Relaxed surfaces of LaNi2GeH (Cmcm)

Miller indices refer to the conventional cell with roughly a = 4.0 Å, b = 10.7 Å, c = 6.8 Å. A slab's termination, or an adsorbate's site, needn't be the most stable one. Unless it was free, the lattice is the bulk crystal's, which may come from another functional.

A (010) slab (12 Ge, 12 H, 12 La and 24 Ni atoms), relaxed in r2SCAN:
60
Lattice="6.7133 0 0 0 7.9576 0 0 0 31.6533" pbc="T T F"
H 0.23 0.009 8.145
H 3.127 0.009 8.145
La 1.678 1.944 8.653
La 1.678 6.031 8.658
Ni 3.68 0.008 9.653
Ni 6.39 0.008 9.653
Ge 5.035 1.969 9.923
Ni 3.787 3.986 9.851
Ni 6.283 3.986 9.851
Ge 5.035 6.003 9.919
Ge 1.678 3.983 10.878
Ge 1.678 0.011 10.969
Ni 0.374 1.984 11.369
Ni 2.982 1.984 11.369
Ni 0.378 5.987 11.361
Ni 2.978 5.987 11.361
La 5.035 0.006 12.353
La 5.035 3.983 12.426
H 3.366 1.996 13.134
H 6.704 1.996 13.134
H 3.362 5.968 13.146
H 6.708 5.968 13.146
La 1.678 3.984 13.902
La 1.678 7.95 13.952
Ni 3.743 1.992 14.949
Ni 6.327 1.992 14.949
Ni 3.743 5.965 14.938
Ni 6.327 5.965 14.938
Ge 5.035 0.007 15.411
Ge 5.035 3.971 15.44
Ge 1.678 1.997 16.213
Ge 1.678 5.961 16.242
Ni 0.386 0.003 16.715
Ni 2.971 0.003 16.715
Ni 0.386 3.976 16.704
Ni 2.971 3.976 16.704
La 5.035 5.976 17.701
La 5.035 1.984 17.751
H 0.005 0.001 18.507
H 3.351 0.001 18.507
H 0.01 3.972 18.519
H 3.347 3.972 18.519
La 1.678 1.985 19.227
La 1.678 5.962 19.3
Ni 3.731 3.984 20.285
Ni 6.339 3.984 20.285
Ni 3.735 7.938 20.292
Ni 6.335 7.938 20.292
Ge 5.035 5.957 20.684
Ge 5.035 1.985 20.775
Ge 1.678 3.999 21.73
Ge 1.678 7.923 21.735
Ni 0.431 1.982 21.802
Ni 2.926 1.982 21.802
Ni 0.323 5.96 22
Ni 3.033 5.96 22
La 5.035 4.024 23
La 5.035 7.895 22.995
H 3.587 5.959 23.509
H 6.483 5.959 23.509

A (010) slab (6 Ge, 6 H, 6 La and 12 Ni atoms), relaxed in r2SCAN with the first 13 atoms held:
30
Lattice="3.9788 0 0 0 6.7133 0 0 0 30.925" pbc="T T F"
La 0 5.035 12.429
H 1.989 0 13.158
H 1.989 3.357 13.158
La 0 1.678 13.886
Ni 1.989 3.747 14.944
Ni 1.989 6.323 14.944
Ge 0 5.035 15.461
Ge 1.989 1.678 16.192
Ni 0 0.39 16.709
Ni 0 2.966 16.709
La 1.989 5.035 17.767
H 0 0 18.496
H 0 3.357 18.496
H 0 0.23 8.217
H 0 3.127 8.217
La 1.989 1.678 8.586
Ni 0 3.714 9.719
Ni 0 6.355 9.719
Ge 1.989 5.035 9.995
Ge 0 1.678 10.916
Ni 1.989 0.381 11.376
Ni 1.989 2.976 11.376
La 1.989 1.678 19.238
Ni 0 3.738 20.275
Ni 0 6.332 20.275
Ge 1.989 5.035 20.755
Ge 0 1.678 21.767
Ni 1.989 0.398 21.864
Ni 1.989 2.959 21.864
La 0 5.035 22.963

A (170) slab (16 Ge, 16 H, 16 La and 32 Ni atoms), relaxed in r2SCAN:
80
Lattice="6.7133 0 0 0 14.9137 0 0 0 27.0964" pbc="T T F"
Ge 1.706 8.322 7.941
La 5.029 12.556 7.954
H 3.731 14.649 8.11
Ni 0.453 10.259 8.411
Ni 2.917 10.295 8.399
Ge 1.65 12.189 9.027
Ge 5.033 9.833 9.156
La 4.986 1.553 9.268
La 1.644 5.651 9.289
Ni 3.66 7.932 9.312
Ni 6.42 7.931 9.302
H 3.473 3.716 9.47
H 6.553 3.701 9.521
Ni 2.955 14.175 9.454
Ni 0.381 14.075 9.71
Ge 1.625 1.056 10.432
Ni 3.752 11.702 10.384
Ni 6.28 11.674 10.415
La 5.002 5.349 10.661
H 0.083 7.167 10.722
H 3.256 7.188 10.732
Ge 4.994 13.725 10.743
La 1.656 9.466 10.81
Ni 0.345 3.031 10.922
Ni 2.979 3.034 10.865
Ni 3.727 0.619 11.622
Ni 6.311 0.563 11.809
Ge 5.017 2.585 12.138
Ge 1.679 4.675 12.107
La 5.01 9.041 12.106
H 6.699 11.088 12.145
La 1.748 13.209 12.056
H 3.351 11.069 12.173
Ni 0.399 6.711 12.402
Ni 2.951 6.71 12.416
Ni 3.743 4.242 13.329
Ni 6.321 4.228 13.313
H 6.693 14.89 13.341
La 1.73 1.949 13.442
Ge 5.037 6.305 13.493
Ge 1.68 8.397 13.603
La 5.087 12.753 13.654
Ni 0.386 10.46 13.768
Ni 2.964 10.474 13.784
H 3.337 14.726 13.756
Ni 3.756 7.992 14.694
Ni 6.307 7.993 14.68
H 6.708 3.633 14.923
La 5.105 1.493 15.04
H 3.343 3.615 14.951
La 1.654 5.661 14.991
Ge 5.036 10.027 14.989
Ge 1.66 12.117 14.958
Ni 2.954 14.139 15.288
Ni 0.37 14.083 15.474
Ni 3.701 11.671 16.175
Ni 6.335 11.668 16.231
La 5.013 5.237 16.286
Ge 1.637 0.978 16.354
H 3.44 7.535 16.375
H 6.613 7.514 16.365
La 1.646 9.354 16.436
Ni 0.395 3 16.713
Ni 2.923 3.029 16.681
Ge 4.982 13.646 16.664
Ni 3.738 0.628 17.386
Ni 6.311 0.527 17.642
H 0.117 10.986 17.626
H 3.196 11.002 17.575
Ni 0.303 6.77 17.784
Ni 3.063 6.772 17.794
La 5 9.052 17.807
La 1.629 13.149 17.828
Ge 1.676 4.869 17.94
Ge 5.007 2.513 18.069
Ni 3.81 4.443 18.686
Ni 6.273 4.407 18.697
H 0.374 0.053 18.987
La 1.673 2.147 19.142
Ge 5.062 6.38 19.155
